Relaxed point defects in As2Se3 (P21/c)

Each is one defect in a periodic cell, named by the atoms that it adds and removes. Nearby atoms may have rearranged, and its site needn't be the most stable one. Unless it was free, the lattice is the bulk crystal's, which may come from another functional.

One Se vacancy (As24Se35, charge +2), loosely relaxed in r2SCAN+rVV10:
59
Lattice="0 10.0007 0 0.1046 0 12.0851 12.9803 0 0.0072" pbc="T T T"
As 3.693 6.674 0.116
As 8.125 6.696 0.063
As 12.48 6.586 0.319
Se 4.305 8.798 1.053
Se 8.811 8.751 1.086
Se 0.109 8.711 1.218
Se 1.947 1.941 1.511
Se 10.638 1.923 1.545
Se 6.252 1.965 1.484
Se 6.481 5.922 1.711
Se 10.846 5.799 1.943
Se 2.301 5.85 1.894
As 5.927 8.063 2.706
As 10.332 7.981 2.786
As 1.709 7.994 2.884
As 0.548 2.997 3.205
As 4.841 3.004 3.176
As 9.264 2.94 3.26
Se 4.279 0.912 4.228
Se 8.457 0.827 4.294
Se 12.93 0.911 4.272
Se 4.58 7.053 4.475
Se 0.265 7.006 4.588
Se 8.892 7.154 4.627
Se 6.439 3.85 4.809
Se 2.109 3.821 4.855
Se 10.737 3.823 4.95
As 9.891 9.044 5.695
As 2.746 1.786 5.929
As 11.504 1.834 6.014
As 6.937 1.896 6.046
As 5.938 8.312 6.084
As 1.697 8.191 6.151
Se 6.544 6.241 7.144
Se 2.465 6.155 7.18
Se 4.158 3.02 7.525
Se 8.444 3.049 7.557
Se 12.854 3.068 7.599
Se 12.966 8.851 7.801
Se 4.449 9.163 7.827
Se 8.807 9.236 7.835
As 8.255 7.004 8.678
As 4 7.015 8.825
As 2.76 1.979 9.231
As 7.082 1.98 9.296
As 11.444 1.967 9.281
As 0.23 7.01 9.266
Se 2.181 4.067 10.293
Se 6.51 4.09 10.297
Se 10.847 4.055 10.317
Se 2.344 8.026 10.489
Se 6.931 7.953 10.488
Se 11.4 7.831 10.641
Se 13.001 1.134 10.931
Se 4.343 1.174 10.868
Se 8.675 1.16 10.92
As 0.664 3.169 11.99
As 4.965 3.201 11.971
As 9.328 3.181 12.017

One Se vacancy (As24Se35, charge -2), relaxed in r2SCAN+rVV10:
59
Lattice="0 10.0007 0 0.1046 0 12.0851 12.9803 0 0.0072" pbc="T T T"
As 3.779 6.757 0.114
As 8.147 6.756 0.158
Se 0.045 8.723 1.146
Se 4.462 8.772 1.212
Se 8.76 8.771 1.279
Se 1.921 2.034 1.498
Se 6.318 2.019 1.516
Se 10.649 2.122 1.53
Se 10.787 5.736 1.826
Se 6.596 5.826 1.833
Se 2.271 5.873 1.817
As 1.644 7.991 2.783
As 6.024 7.92 2.873
As 10.333 7.857 2.909
As 0.512 3.045 3.223
As 4.93 3.036 3.252
As 9.303 3.279 3.25
Se 4.287 0.894 4.239
Se 12.878 0.928 4.21
Se 8.836 0.994 4.305
Se 4.599 6.912 4.573
Se 0.28 6.999 4.585
Se 8.995 6.962 4.715
Se 2.098 3.793 4.902
Se 6.509 3.788 4.883
Se 10.856 3.936 4.96
As 2.759 1.733 5.933
As 7.225 1.697 5.933
As 11.373 1.778 5.95
As 1.745 8.215 6.124
As 6.018 8.185 6.134
As 10.327 8.442 6.244
Se 2.347 6.184 7.252
Se 6.628 6.157 7.271
Se 4.178 2.939 7.538
Se 12.837 2.998 7.542
Se 8.546 2.999 7.564
Se 8.641 9.202 7.737
Se 0.211 9.102 7.775
Se 4.515 9.09 7.851
As 11.769 7.206 8.178
As 3.918 6.985 8.891
As 8.209 7.028 8.87
As 11.438 1.94 9.228
As 2.765 1.956 9.271
As 7.156 1.98 9.287
Se 10.879 4.09 10.226
Se 2.176 4.085 10.251
Se 6.518 4.097 10.265
Se 11.065 7.997 10.36
Se 2.482 7.972 10.598
Se 6.825 7.958 10.634
Se 4.336 1.17 10.946
Se 12.976 1.161 10.919
Se 8.713 1.219 10.974
As 0.631 3.242 11.95
As 5.013 3.217 11.99
As 9.373 3.308 11.981
As 12.353 6.74 12.071

One Se vacancy (As24Se35, charge +1, atomic moments summing to 0.5 μB), loosely relaxed in r2SCAN+rVV10:
59
Lattice="0 10.0007 0 0.1046 0 12.0851 12.9803 0 0.0072" pbc="T T T"
As 8.097 6.743 0.114
As 3.698 6.678 0.153
As 12.451 6.619 0.322
Se 4.287 8.801 1.107
Se 8.744 8.811 1.134
Se 0.108 8.738 1.226
Se 1.924 1.967 1.482
Se 6.29 1.997 1.465
Se 10.596 2.088 1.491
Se 6.476 5.938 1.762
Se 2.274 5.867 1.908
Se 10.817 5.883 1.931
As 5.921 8.071 2.763
As 1.684 8.011 2.9
As 10.256 8.041 2.857
As 0.521 3.014 3.186
As 4.86 3.001 3.173
As 9.217 3.149 3.213
Se 4.275 0.888 4.182
Se 12.86 0.924 4.209
Se 8.651 1.02 4.181
Se 4.596 7.053 4.533
Se 0.257 6.986 4.601
Se 8.803 7.083 4.571
Se 2.106 3.791 4.841
Se 6.396 3.836 4.844
Se 10.776 3.915 4.93
As 2.753 1.747 5.89
As 7.103 1.803 5.892
As 11.387 1.832 5.934
As 5.984 8.291 6.139
As 10.243 8.332 6.076
As 1.702 8.175 6.155
Se 2.417 6.127 7.194
Se 6.525 6.217 7.225
Se 4.168 2.961 7.49
Se 8.486 3.034 7.506
Se 12.831 3.019 7.519
Se 0.097 8.926 7.868
Se 4.458 9.134 7.86
Se 8.821 9.06 7.851
As 8.196 6.946 8.832
As 3.962 6.988 8.833
As 2.764 1.964 9.214
As 7.103 1.98 9.217
As 11.431 1.984 9.229
As 0.22 7.041 9.291
Se 6.483 4.077 10.236
Se 10.864 4.102 10.216
Se 2.201 4.062 10.26
Se 2.349 8.032 10.524
Se 11.395 7.887 10.645
Se 6.836 7.956 10.576
Se 4.35 1.161 10.862
Se 8.678 1.214 10.891
Se 12.981 1.166 10.905
As 4.975 3.195 11.95
As 9.325 3.271 11.927
As 0.654 3.2 11.955

One Se vacancy (As24Se35, charge -1, atomic moments summing to 0.5 μB), loosely relaxed in r2SCAN+rVV10:
59
Lattice="0 10.0007 0 0.1046 0 12.0851 12.9803 0 0.0072" pbc="T T T"
As 3.751 6.743 0.102
As 8.145 6.754 0.168
Se 0.015 8.743 1.115
Se 4.423 8.76 1.202
Se 8.746 8.771 1.299
Se 1.94 2.028 1.487
Se 6.32 2.017 1.51
Se 10.663 2.1 1.524
Se 10.857 5.814 1.815
Se 2.211 5.881 1.797
Se 6.589 5.854 1.839
As 1.598 7.994 2.779
As 5.982 7.942 2.871
As 10.362 7.914 2.925
As 0.53 3.044 3.213
As 4.911 3.023 3.234
As 9.314 3.203 3.261
Se 4.286 0.893 4.213
Se 12.921 0.917 4.203
Se 8.796 1.007 4.25
Se 4.555 6.924 4.57
Se 0.246 7.005 4.584
Se 9.051 6.959 4.74
Se 2.109 3.801 4.888
Se 6.476 3.794 4.897
Se 10.871 3.923 4.969
As 2.767 1.744 5.92
As 7.203 1.739 5.922
As 11.435 1.787 5.945
As 1.724 8.221 6.124
As 5.967 8.186 6.134
As 10.36 8.367 6.33
Se 2.317 6.186 7.239
Se 6.618 6.182 7.263
Se 4.19 2.938 7.527
Se 12.867 3.012 7.543
Se 8.544 2.996 7.556
Se 0.22 9.101 7.815
Se 8.653 9.171 7.808
Se 4.484 9.09 7.861
As 11.826 7.165 8.221
As 3.892 6.978 8.88
As 8.205 7.021 8.882
As 11.459 1.968 9.233
As 2.787 1.944 9.259
As 7.159 1.961 9.282
Se 2.202 4.068 10.245
Se 10.868 4.106 10.224
Se 6.526 4.073 10.264
Se 11.054 8.014 10.374
Se 2.457 7.963 10.59
Se 6.808 7.956 10.645
Se 4.36 1.171 10.936
Se 12.994 1.177 10.922
Se 8.721 1.204 10.969
As 0.655 3.247 11.952
As 5.011 3.222 11.986
As 9.377 3.288 11.973
As 12.391 6.742 12.053

One As vacancy (As23Se36, charge -3), relaxed in r2SCAN+rVV10:
59
Lattice="0 10.0007 0 0.1046 0 12.0851 12.9803 0 0.0072" pbc="T T T"
As 0.778 3.272 0.048
As 8.116 6.699 0.135
As 12.509 6.742 0.151
As 3.682 6.792 0.159
Se 4.494 8.873 1.111
Se 12.825 8.901 1.129
Se 8.788 8.754 1.165
Se 10.569 1.939 1.465
Se 2.163 1.954 1.458
Se 6.235 1.983 1.494
Se 10.982 5.844 1.849
Se 6.564 5.901 1.835
Se 2.145 6.112 1.814
As 10.348 7.95 2.85
As 5.986 8.051 2.798
As 1.434 8.597 2.909
As 4.795 2.995 3.18
As 0.205 2.72 3.317
As 9.429 2.999 3.352
Se 0.049 0.5 4.184
Se 8.567 0.853 4.239
Se 4.196 0.924 4.257
Se 4.532 7.067 4.507
Se 0.284 7.162 4.536
Se 8.938 6.904 4.558
Se 1.882 3.794 4.757
Se 6.403 3.777 4.842
Se 11.17 3.408 4.871
As 7.089 1.744 5.909
As 2.606 1.848 5.9
As 5.997 8.204 6.128
As 10.333 8.164 6.141
As 1.635 8.354 6.186
Se 6.607 6.147 7.202
Se 11.052 6.098 7.159
Se 2.321 6.255 7.155
Se 4.047 3.107 7.435
Se 8.562 2.924 7.492
Se 0.113 3.244 7.752
Se 8.816 8.995 7.867
Se 4.527 9.11 7.853
Se 13.038 9.078 7.893
As 8.225 6.88 8.856
As 12.562 6.907 8.876
As 3.853 7.016 8.869
As 7.088 2.016 9.217
As 2.549 2.194 9.166
As 11.635 2.151 9.199
Se 6.52 4.1 10.269
Se 10.812 4.141 10.373
Se 2.39 4.239 10.419
Se 6.852 7.919 10.589
Se 11.136 7.912 10.58
Se 2.456 8.052 10.566
Se 4.336 1.186 10.712
Se 8.647 1.187 10.883
Se 0.157 1.308 10.935
As 4.88 3.132 11.928
As 9.279 3.214 11.995

One As vacancy (As23Se36, charge -2, atomic moments summing to 0.6 μB), loosely relaxed in r2SCAN+rVV10:
59
Lattice="0 10.0007 0 0.1046 0 12.0851 12.9803 0 0.0072" pbc="T T T"
As 8.106 6.746 0.147
As 12.452 6.752 0.143
As 3.661 6.766 0.174
Se 4.44 8.841 1.14
Se 12.864 8.892 1.131
Se 8.771 8.798 1.185
Se 2.025 1.985 1.394
Se 6.261 2.003 1.48
Se 10.653 1.963 1.504
Se 6.571 5.913 1.851
Se 10.936 5.879 1.863
Se 2.115 6.078 1.85
As 5.973 8.048 2.819
As 10.342 8.004 2.861
As 1.466 8.396 2.875
As 0.414 2.717 3.235
As 4.831 2.994 3.194
As 9.56 2.99 3.459
Se 0.121 0.572 4.186
Se 4.238 0.888 4.201
Se 8.639 0.882 4.269
Se 0.234 7.098 4.547
Se 4.543 7.059 4.537
Se 8.933 6.977 4.575
Se 2.03 3.769 4.764
Se 6.428 3.787 4.837
Se 11.202 3.557 5.04
As 2.674 1.779 5.883
As 7.114 1.753 5.915
As 5.989 8.215 6.157
As 10.339 8.233 6.157
As 1.61 8.311 6.17
Se 11.003 6.147 7.163
Se 2.3 6.22 7.167
Se 6.631 6.166 7.222
Se 4.139 3.027 7.443
Se 8.54 2.974 7.506
Se 12.875 3.221 7.571
Se 0.077 9.076 7.89
Se 4.492 9.081 7.884
Se 8.804 9.057 7.881
As 8.231 6.944 8.877
As 12.535 6.921 8.877
As 3.836 6.974 8.878
As 11.473 2.15 9.11
As 2.75 2.03 9.187
As 7.12 2.016 9.234
Se 2.262 4.133 10.248
Se 6.507 4.108 10.271
Se 10.775 4.15 10.329
Se 6.821 7.949 10.608
Se 11.112 7.936 10.585
Se 2.433 8.005 10.586
Se 4.353 1.181 10.811
Se 13.008 1.278 10.809
Se 8.655 1.213 10.929
As 4.943 3.198 11.957
As 9.318 3.237 12.043
As 0.742 3.25 11.96

One interstitial Se atom (As24Se37, charge -2), loosely relaxed in r2SCAN+rVV10:
61
Lattice="0 10.0007 0 0.1046 0 12.0851 12.9803 0 0.0072" pbc="T T T"
As 12.141 6.671 0.048
As 8.01 6.885 0.03
Se 0.299 8.429 1.198
Se 4.42 8.72 1.22
Se 8.526 8.88 1.237
Se 2.675 5.519 1.372
Se 1.945 1.931 1.458
Se 6.357 2.07 1.462
Se 10.636 2.159 1.479
Se 6.604 5.832 1.733
Se 10.685 5.968 1.86
As 1.196 6.836 2.742
As 10.239 8.146 2.811
As 6.052 7.867 2.853
As 0.605 3.077 3.142
As 5.012 3.154 3.196
As 9.227 3.162 3.204
Se 2.475 8.593 3.683
Se 4.499 1.034 4.199
Se 8.708 0.998 4.162
Se 12.861 1.014 4.169
Se 4.952 6.655 4.629
Se 8.965 7.15 4.608
Se 2.171 3.84 4.813
Se 6.551 3.879 4.933
Se 10.775 3.964 4.896
Se 12.479 7.37 4.926
As 2.864 1.79 5.858
As 7.175 1.762 5.894
As 11.396 1.878 5.906
As 1.337 8.554 5.868
As 6.197 8.161 6.141
As 10.504 8.38 6.255
Se 1.912 6.48 7.062
Se 6.788 6.198 7.336
Se 4.203 2.983 7.509
Se 8.554 2.987 7.531
Se 12.855 2.99 7.534
Se 10.609 6.351 7.523
Se 4.456 9.111 7.611
Se 8.517 9.328 7.931
Se 12.563 9.438 8.043
As 3.709 7.028 8.563
As 8.247 7.241 8.98
As 12.293 7.326 9.028
As 2.809 1.89 9.214
As 7.184 1.916 9.231
As 11.463 1.915 9.252
Se 2.259 4.028 10.181
Se 6.516 4.064 10.205
Se 10.911 4.138 10.263
Se 2.548 7.971 10.483
Se 6.607 8.126 10.666
Se 10.9 8.184 10.844
Se 4.383 1.107 10.887
Se 13.046 1.196 10.947
Se 8.761 1.257 10.934
As 5.011 3.196 11.904
As 0.745 3.264 11.943
As 9.34 3.364 11.926
As 4.164 6.802 11.924

One interstitial Se atom (As24Se37, charge -1, atomic moments summing to 0.7 μB), loosely relaxed in r2SCAN+rVV10:
61
Lattice="0 10.0007 0 0.1046 0 12.0851 12.9803 0 0.0072" pbc="T T T"
As 12.212 6.675 0.019
As 8.021 6.865 0.037
Se 0.254 8.523 1.139
Se 4.374 8.773 1.224
Se 8.67 8.868 1.185
Se 1.94 1.922 1.459
Se 6.352 2.069 1.461
Se 10.633 2.112 1.48
Se 2.579 5.572 1.475
Se 6.603 5.877 1.75
Se 10.758 5.941 1.824
As 1.145 7.023 2.763
As 6.057 7.927 2.844
As 10.297 8.101 2.806
As 0.586 3.034 3.153
As 9.224 3.129 3.2
As 5.019 3.152 3.202
Se 2.478 8.707 3.663
Se 4.517 1.049 4.23
Se 8.69 0.986 4.184
Se 12.848 0.984 4.212
Se 4.949 6.738 4.605
Se 8.947 7.119 4.557
Se 2.158 3.854 4.797
Se 6.576 3.898 4.911
Se 10.766 3.957 4.877
Se 12.508 7.111 5.056
As 2.852 1.819 5.858
As 7.169 1.797 5.909
As 11.379 1.887 5.917
As 1.332 8.425 5.943
As 6.173 8.2 6.146
As 10.422 8.317 6.213
Se 2.074 6.397 7.069
Se 6.767 6.218 7.314
Se 4.183 3.022 7.504
Se 8.552 3.036 7.533
Se 12.85 3.016 7.526
Se 10.518 6.295 7.493
Se 4.435 9.127 7.639
Se 8.58 9.314 7.921
Se 12.643 9.328 7.989
As 3.79 7.033 8.635
As 12.317 7.195 8.92
As 8.227 7.24 8.973
As 2.807 1.918 9.208
As 7.162 1.98 9.228
As 11.463 1.966 9.248
Se 2.238 4.039 10.2
Se 6.511 4.104 10.22
Se 10.91 4.123 10.261
Se 2.495 7.967 10.489
Se 6.61 8.129 10.713
Se 10.967 8.121 10.723
Se 4.387 1.146 10.877
Se 13.035 1.198 10.927
Se 8.733 1.261 10.919
As 5.012 3.213 11.922
As 9.342 3.332 11.948
As 0.729 3.247 11.95
As 4.066 6.833 11.997

One interstitial As atom (As25Se36, charge +5), relaxed in r2SCAN+rVV10:
61
Lattice="0 10.0007 0 0.1046 0 12.0851 12.9803 0 0.0072" pbc="T T T"
As 3.708 6.604 0.047
As 12.611 6.785 0.229
As 8.448 6.581 0.293
Se 5.216 8.452 0.705
As 3.486 0.8 1.163
Se 8.977 8.754 1.18
Se 0.175 8.892 1.255
Se 5.645 2.045 1.41
Se 10.569 2.002 1.475
Se 1.95 2.691 1.475
Se 7.055 5.664 2.048
Se 11.105 5.933 1.955
Se 2.403 6.098 1.983
As 10.53 8.093 2.894
As 6.569 7.785 3.006
As 1.717 8.196 2.961
As 9.175 2.997 3.184
As 0.112 3.216 3.387
As 4.601 3.266 3.435
Se 12.824 0.94 4.139
Se 4.098 1.012 4.146
Se 8.562 0.909 4.188
Se 0.343 7.09 4.633
Se 4.861 7.065 4.562
Se 9.019 7.065 4.592
Se 6.354 3.817 4.939
Se 10.846 3.78 4.863
Se 1.833 3.879 4.955
As 2.437 1.72 5.847
As 7.041 1.723 5.902
As 11.361 1.668 5.954
As 6.164 8.336 6.241
As 10.398 8.348 6.164
As 1.768 8.251 6.257
Se 2.484 6.188 7.207
Se 6.87 6.253 7.252
Se 3.917 2.827 7.474
Se 8.495 2.9 7.496
Se 10.671 6.252 7.454
Se 12.738 2.923 7.558
Se 0.175 9.027 7.943
Se 4.572 9.123 7.9
Se 8.928 9.249 7.88
As 8.584 7.032 8.728
As 4.016 6.993 8.877
As 12.596 6.941 8.974
As 2.37 1.924 9.116
As 7.074 1.909 9.205
As 11.325 1.873 9.277
Se 1.98 4.101 10.052
Se 6.47 4.085 10.089
Se 10.783 4.033 10.239
Se 2.503 7.956 10.593
Se 11.28 7.967 10.71
Se 4.198 1.214 10.777
Se 8.579 1.13 10.929
Se 12.927 1.176 10.979
Se 6.795 7.72 11.049
As 4.749 3.472 11.591
As 0.428 3.373 11.773
As 9.245 3.178 11.957

One interstitial As atom (As25Se36, charge +3), loosely relaxed in r2SCAN+rVV10:
61
Lattice="0 10.0007 0 0.1046 0 12.0851 12.9803 0 0.0072" pbc="T T T"
As 2.208 0.012 0.031
As 3.814 6.675 0.146
As 8.077 6.742 0.149
As 12.467 6.785 0.174
Se 4.463 8.825 1.085
Se 8.7 8.783 1.215
Se 0.103 8.812 1.395
Se 6.236 1.985 1.455
Se 10.602 1.969 1.481
Se 2.006 2.158 1.53
Se 6.447 5.926 1.817
Se 2.314 5.872 1.88
Se 10.973 5.945 1.887
As 6.002 7.992 2.927
As 10.258 8.034 2.9
As 1.777 7.929 3.006
As 4.871 3.034 3.204
As 9.226 3.014 3.191
As 0.274 3.023 3.309
Se 12.896 0.818 4.223
Se 4.222 0.917 4.167
Se 8.652 0.912 4.212
Se 4.59 6.994 4.602
Se 8.886 6.973 4.603
Se 0.313 6.985 4.658
Se 10.904 3.751 4.831
Se 1.944 3.808 4.858
Se 6.454 3.783 4.866
As 2.67 1.735 5.839
As 7.111 1.736 5.913
As 11.399 1.665 5.947
As 10.299 8.193 6.211
As 6.014 8.262 6.183
As 1.74 8.211 6.255
Se 2.448 6.143 7.25
Se 6.526 6.177 7.278
Se 10.974 6.15 7.255
Se 4.092 2.961 7.44
Se 8.532 2.947 7.521
Se 12.826 2.946 7.517
Se 0.198 9.047 7.934
Se 8.767 9.033 7.909
Se 4.495 9.125 7.881
As 4.104 6.939 8.813
As 8.186 6.923 8.915
As 12.54 6.934 8.919
As 2.605 2.049 9.088
As 7.169 1.885 9.228
As 11.428 1.942 9.212
Se 6.442 3.987 10.214
Se 2.112 4.109 10.219
Se 10.974 4.021 10.301
Se 2.443 7.828 10.573
Se 6.812 7.97 10.632
Se 4.297 1.151 10.706
Se 11.162 7.972 10.66
Se 8.73 1.15 10.911
Se 12.99 1.138 11.028
As 4.949 3.181 11.936
As 9.34 3.204 11.963
As 0.615 3.299 11.958

One interstitial As atom (As25Se36, charge +2, atomic moments summing to 0.6 μB), relaxed in r2SCAN+rVV10:
61
Lattice="0 10.0007 0 0.1046 0 12.0851 12.9803 0 0.0072" pbc="T T T"
As 2.187 0.008 0.021
As 3.871 6.67 0.232
As 8.128 6.718 0.158
As 12.443 6.786 0.17
Se 4.513 8.764 1.232
Se 8.739 8.776 1.211
Se 0.067 8.828 1.359
Se 6.25 1.971 1.467
Se 10.592 1.993 1.462
Se 1.921 2.2 1.464
Se 6.632 5.821 1.875
Se 2.277 5.86 1.895
Se 10.965 5.924 1.888
As 6.117 7.925 2.918
As 10.292 8.022 2.904
As 1.756 7.95 2.962
As 4.857 3.024 3.19
As 9.2 3.01 3.181
As 0.308 3.047 3.305
Se 4.208 0.913 4.161
Se 8.624 0.897 4.188
Se 12.894 0.853 4.225
Se 0.309 6.998 4.644
Se 4.634 6.975 4.592
Se 8.938 6.954 4.62
Se 10.842 3.775 4.83
Se 1.99 3.806 4.854
Se 6.42 3.779 4.866
As 2.684 1.734 5.861
As 7.09 1.726 5.892
As 11.38 1.707 5.944
As 1.739 8.218 6.239
As 6.032 8.228 6.176
As 10.323 8.214 6.215
Se 2.42 6.149 7.255
Se 6.588 6.166 7.281
Se 11 6.169 7.253
Se 4.113 2.954 7.459
Se 8.476 2.975 7.495
Se 12.78 2.965 7.523
Se 0.215 9.042 7.941
Se 8.795 9.038 7.924
Se 4.513 9.09 7.888
As 4.088 6.911 8.819
As 8.213 6.93 8.936
As 12.554 6.935 8.933
As 2.658 2.011 9.136
As 7.125 1.908 9.212
As 11.301 2.011 9.203
Se 6.446 4.01 10.221
Se 2.148 4.102 10.206
Se 10.776 4.116 10.237
Se 2.515 7.776 10.639
Se 6.82 7.95 10.655
Se 11.157 7.986 10.652
Se 4.354 1.134 10.751
Se 8.677 1.169 10.91
Se 12.907 1.195 10.892
As 0.555 3.298 11.876
As 4.97 3.178 11.951
As 9.283 3.231 11.961

Se in place of one As atom (As23Se37, charge +1), loosely relaxed in r2SCAN+rVV10:
60
Lattice="0 10.0007 0 0.1046 0 12.0851 12.9803 0 0.0072" pbc="T T T"
As 12.475 6.742 0.142
As 8.12 6.752 0.139
As 3.798 6.763 0.154
Se 0.125 8.802 1.17
Se 4.454 8.816 1.191
Se 8.79 8.795 1.18
Se 1.879 2.044 1.519
Se 10.554 2.049 1.462
Se 6.27 2.074 1.493
Se 2.283 5.906 1.88
Se 6.599 5.924 1.862
Se 10.951 5.9 1.855
As 1.702 8.03 2.855
As 6.017 8.039 2.868
As 10.351 8.01 2.856
As 0.313 2.947 3.185
As 4.878 3.128 3.195
As 9.135 3.054 3.198
Se 12.731 0.802 4.123
Se 4.218 0.982 4.12
Se 8.609 0.91 4.186
Se 0.289 7.017 4.577
Se 4.603 7.024 4.578
Se 8.947 7.01 4.583
Se 6.442 3.811 4.89
Se 10.715 3.812 4.87
Se 1.75 3.682 5.062
As 2.774 1.633 5.925
As 7.091 1.736 5.905
As 11.364 1.737 5.892
As 1.703 8.237 6.176
As 6.009 8.238 6.183
As 10.343 8.23 6.19
Se 13.029 3.02 7.242
Se 2.384 6.194 7.218
Se 6.654 6.188 7.231
Se 11.048 6.193 7.222
Se 4.141 2.924 7.492
Se 8.481 2.942 7.521
Se 0.203 9.103 7.903
Se 4.495 9.09 7.901
Se 8.832 9.073 7.906
As 3.929 6.973 8.913
As 8.23 6.955 8.895
As 12.606 6.977 8.898
As 7.078 1.931 9.238
Se 11.562 2.108 9.232
As 2.757 1.946 9.26
Se 2.201 4.093 10.227
Se 6.473 4.066 10.199
Se 10.831 4.13 10.203
Se 2.503 7.981 10.626
Se 6.836 7.981 10.618
Se 11.172 7.952 10.62
Se 8.666 1.196 10.911
Se 4.312 1.199 10.953
Se 12.974 1.251 10.978
As 4.974 3.276 11.945
As 9.266 3.251 11.932
As 0.683 3.336 11.97

As in place of one Se atom (As25Se35, charge -1), relaxed in r2SCAN+rVV10:
60
Lattice="0 10.0007 0 0.1046 0 12.0851 12.9803 0 0.0072" pbc="T T T"
As 8.116 6.746 0.159
As 3.755 6.765 0.151
As 12.459 6.763 0.162
Se 0.042 8.845 1.206
Se 4.432 8.828 1.16
Se 8.797 8.806 1.18
Se 2.004 2.099 1.423
Se 6.208 2.045 1.498
Se 10.585 1.965 1.487
Se 6.589 5.938 1.877
Se 10.948 5.909 1.879
Se 2.227 5.965 1.864
As 5.99 8.069 2.846
As 10.342 8.027 2.876
As 1.63 8.101 2.87
As 4.762 3.029 3.211
As 9.203 2.974 3.23
As 0.549 3.056 3.161
Se 4.174 0.876 4.13
As 0.292 0.889 4.249
Se 8.517 0.88 4.218
Se 0.293 7.014 4.599
Se 8.93 6.988 4.583
Se 4.593 7.056 4.575
Se 10.798 3.674 4.885
Se 2.1 3.822 4.884
Se 6.368 3.805 4.852
As 2.475 1.621 5.747
As 11.576 1.623 5.898
As 7.008 1.771 5.924
As 1.688 8.238 6.205
As 10.324 8.206 6.193
As 6.013 8.255 6.189
Se 10.996 6.148 7.229
Se 2.415 6.182 7.212
Se 6.64 6.186 7.227
Se 8.454 2.965 7.5
Se 12.837 2.953 7.541
Se 4.186 3.06 7.494
Se 0.175 9.05 7.926
Se 4.516 9.111 7.91
Se 8.825 9.072 7.912
As 8.227 6.945 8.892
As 12.549 6.923 8.911
As 3.933 6.982 8.911
As 2.817 2.037 9.132
As 6.999 2.044 9.229
As 11.414 1.967 9.255
Se 2.179 4.122 10.196
Se 10.774 4.074 10.252
Se 6.542 4.153 10.295
Se 2.497 8 10.611
Se 6.836 7.966 10.623
Se 11.147 7.959 10.621
Se 4.342 1.246 10.875
Se 8.576 1.182 10.896
Se 12.981 1.233 10.939
As 0.692 3.302 11.931
As 9.264 3.199 11.969
As 4.952 3.277 11.956
